Relaxed structures from a DFT study of atomic H adsorbed on Mo(110) precovered with 5.3 Cl per nm²

They can include metastable forms and reference structures, such as a clean host or a free molecule. Learned potentials proposed many of the starting structures, and made any amorphous part.

A slab (Cl6HMo64), relaxed in rev-vdW-DF2 with the first 32 atoms held:
71
Lattice="10.9074 0 0 -3.6358 10.2836 0 0 0 22.5" pbc="T T F"
Mo 0 0 6
Mo 2.727 0 6
Mo 5.454 0 6
Mo 8.181 0 6
Mo -0.909 2.571 6
Mo 1.818 2.571 6
Mo 4.545 2.571 6
Mo 7.272 2.571 6
Mo -1.818 5.142 6
Mo 0.909 5.142 6
Mo 3.636 5.142 6
Mo 6.363 5.142 6
Mo -2.727 7.713 6
Mo 0 7.713 6
Mo 2.727 7.713 6
Mo 5.454 7.713 6
Mo 0.909 1.285 8.226
Mo 3.636 1.285 8.226
Mo 6.363 1.285 8.226
Mo 9.089 1.285 8.226
Mo 0 3.856 8.226
Mo 2.727 3.856 8.226
Mo 5.454 3.856 8.226
Mo 8.181 3.856 8.226
Mo -0.909 6.427 8.226
Mo 1.818 6.427 8.226
Mo 4.545 6.427 8.226
Mo 7.272 6.427 8.226
Mo -1.818 8.998 8.226
Mo 0.909 8.998 8.226
Mo 3.636 8.998 8.226
Mo 6.363 8.998 8.226
Mo 1.825 2.586 10.447
Mo 7.282 2.586 10.436
Mo -0.004 7.703 10.45
Mo -0.918 10.264 10.444
Mo 4.542 10.267 10.448
Mo 10.898 0.007 10.467
Mo -0.901 2.57 10.478
Mo 4.553 2.568 10.459
Mo -1.802 5.135 10.5
Mo 0.915 5.144 10.481
Mo 3.631 5.142 10.451
Mo 6.368 5.153 10.466
Mo 2.73 7.713 10.453
Mo 5.443 7.71 10.472
Mo 8.158 7.724 10.492
Mo 1.814 10.282 10.461
Mo 6.386 1.244 12.593
Mo 0.924 1.262 12.613
Mo 3.619 1.335 12.598
Mo 9.073 1.308 12.613
Mo 5.495 3.774 12.616
Mo 2.703 3.865 12.634
Mo 1.879 6.381 12.627
Mo 7.311 6.388 12.642
Mo 4.479 6.467 12.623
Mo 3.666 8.99 12.63
Mo 0.875 9.072 12.614
Mo 0.105 3.753 12.701
Mo 8.068 3.871 12.681
Mo -0.965 6.515 12.675
Mo -1.701 8.944 12.651
Mo 6.296 9.074 12.706
H 8.55 5.52 13.756
Cl 9.337 2.866 14.582
Cl 3.973 2.979 14.574
Cl 0.42 5.702 14.574
Cl 5.935 7.202 14.558
Cl -2.938 9.933 14.559
Cl 2.384 9.878 14.564

A slab (Cl6HMo64), relaxed in rev-vdW-DF2 with the first 32 atoms held:
71
Lattice="10.9074 0 0 -3.6358 10.2836 0 0 0 22.5" pbc="T T F"
Mo 0 0 6
Mo 2.727 0 6
Mo 5.454 0 6
Mo 8.181 0 6
Mo -0.909 2.571 6
Mo 1.818 2.571 6
Mo 4.545 2.571 6
Mo 7.272 2.571 6
Mo -1.818 5.142 6
Mo 0.909 5.142 6
Mo 3.636 5.142 6
Mo 6.363 5.142 6
Mo -2.727 7.713 6
Mo 0 7.713 6
Mo 2.727 7.713 6
Mo 5.454 7.713 6
Mo 0.909 1.285 8.226
Mo 3.636 1.285 8.226
Mo 6.363 1.285 8.226
Mo 9.089 1.285 8.226
Mo 0 3.856 8.226
Mo 2.727 3.856 8.226
Mo 5.454 3.856 8.226
Mo 8.181 3.856 8.226
Mo -0.909 6.427 8.226
Mo 1.818 6.427 8.226
Mo 4.545 6.427 8.226
Mo 7.272 6.427 8.226
Mo -1.818 8.998 8.226
Mo 0.909 8.998 8.226
Mo 3.636 8.998 8.226
Mo 6.363 8.998 8.226
Mo 4.565 2.587 10.442
Mo -0.014 7.707 10.449
Mo 2.745 7.73 10.445
Mo 5.452 0.005 10.465
Mo 1.804 2.563 10.453
Mo 7.279 2.576 10.462
Mo 10.002 2.557 10.47
Mo -1.803 5.119 10.488
Mo 0.919 5.133 10.464
Mo 3.632 5.144 10.452
Mo 6.357 5.138 10.46
Mo 5.464 7.718 10.473
Mo 8.184 7.7 10.472
Mo -3.624 10.262 10.482
Mo -0.899 10.279 10.464
Mo 4.54 10.279 10.461
Mo 9.167 1.249 12.627
Mo 0.898 1.32 12.621
Mo 3.6 1.287 12.594
Mo 6.274 1.286 12.62
Mo 2.778 3.854 12.599
Mo 8.096 3.93 12.642
Mo 1.787 6.428 12.593
Mo 4.472 6.398 12.64
Mo 7.365 6.386 12.627
Mo -0.903 6.461 12.619
Mo 3.682 8.947 12.645
Mo 0.95 8.98 12.605
Mo 0.104 3.803 12.729
Mo 5.54 3.784 12.657
Mo -1.732 8.94 12.723
Mo 6.301 9.079 12.666
H 4.849 7.99 13.768
Cl 9.301 2.919 14.549
Cl 2.212 0.513 14.57
Cl 4.24 4.674 14.57
Cl 0.397 5.647 14.575
Cl 7.551 8.047 14.561
Cl 2.37 9.89 14.558

A slab (Cl6HMo64), relaxed in rev-vdW-DF2 with the first 32 atoms held:
71
Lattice="10.9074 0 0 -3.6358 10.2836 0 0 0 22.5" pbc="T T F"
Mo 0 0 6
Mo 2.727 0 6
Mo 5.454 0 6
Mo 8.181 0 6
Mo -0.909 2.571 6
Mo 1.818 2.571 6
Mo 4.545 2.571 6
Mo 7.272 2.571 6
Mo -1.818 5.142 6
Mo 0.909 5.142 6
Mo 3.636 5.142 6
Mo 6.363 5.142 6
Mo -2.727 7.713 6
Mo 0 7.713 6
Mo 2.727 7.713 6
Mo 5.454 7.713 6
Mo 0.909 1.285 8.226
Mo 3.636 1.285 8.226
Mo 6.363 1.285 8.226
Mo 9.089 1.285 8.226
Mo 0 3.856 8.226
Mo 2.727 3.856 8.226
Mo 5.454 3.856 8.226
Mo 8.181 3.856 8.226
Mo -0.909 6.427 8.226
Mo 1.818 6.427 8.226
Mo 4.545 6.427 8.226
Mo 7.272 6.427 8.226
Mo -1.818 8.998 8.226
Mo 0.909 8.998 8.226
Mo 3.636 8.998 8.226
Mo 6.363 8.998 8.226
Mo 0.017 0.014 10.441
Mo 1.817 2.561 10.446
Mo 2.739 0.005 10.456
Mo -0.906 2.576 10.471
Mo 4.557 2.552 10.489
Mo 7.278 2.563 10.467
Mo 0.915 5.142 10.472
Mo 3.638 5.129 10.472
Mo 6.348 5.138 10.454
Mo -1.796 5.16 10.454
Mo -2.729 7.721 10.462
Mo -0.003 7.711 10.45
Mo 2.736 7.692 10.486
Mo 5.458 7.713 10.467
Mo 1.82 10.272 10.471
Mo 4.529 10.28 10.454
Mo 0.987 1.21 12.643
Mo 9.129 1.277 12.609
Mo 3.544 1.366 12.635
Mo -0.028 3.815 12.632
Mo 2.783 3.829 12.63
Mo 5.451 3.894 12.624
Mo 8.12 3.868 12.606
Mo 7.281 6.436 12.599
Mo 1.725 6.502 12.642
Mo -1.904 8.986 12.608
Mo 0.976 8.956 12.626
Mo 3.625 9.04 12.628
Mo 6.327 9.004 12.6
Mo 6.473 1.247 12.723
Mo -0.837 6.384 12.672
Mo 4.628 6.373 12.729
H -1.306 4.719 13.697
Cl 4.748 0.342 14.539
Cl -0.278 2.038 14.576
Cl 6.724 3.082 14.59
Cl 2.933 5.49 14.551
Cl -2.159 7.342 14.563
Cl 4.927 8.231 14.581
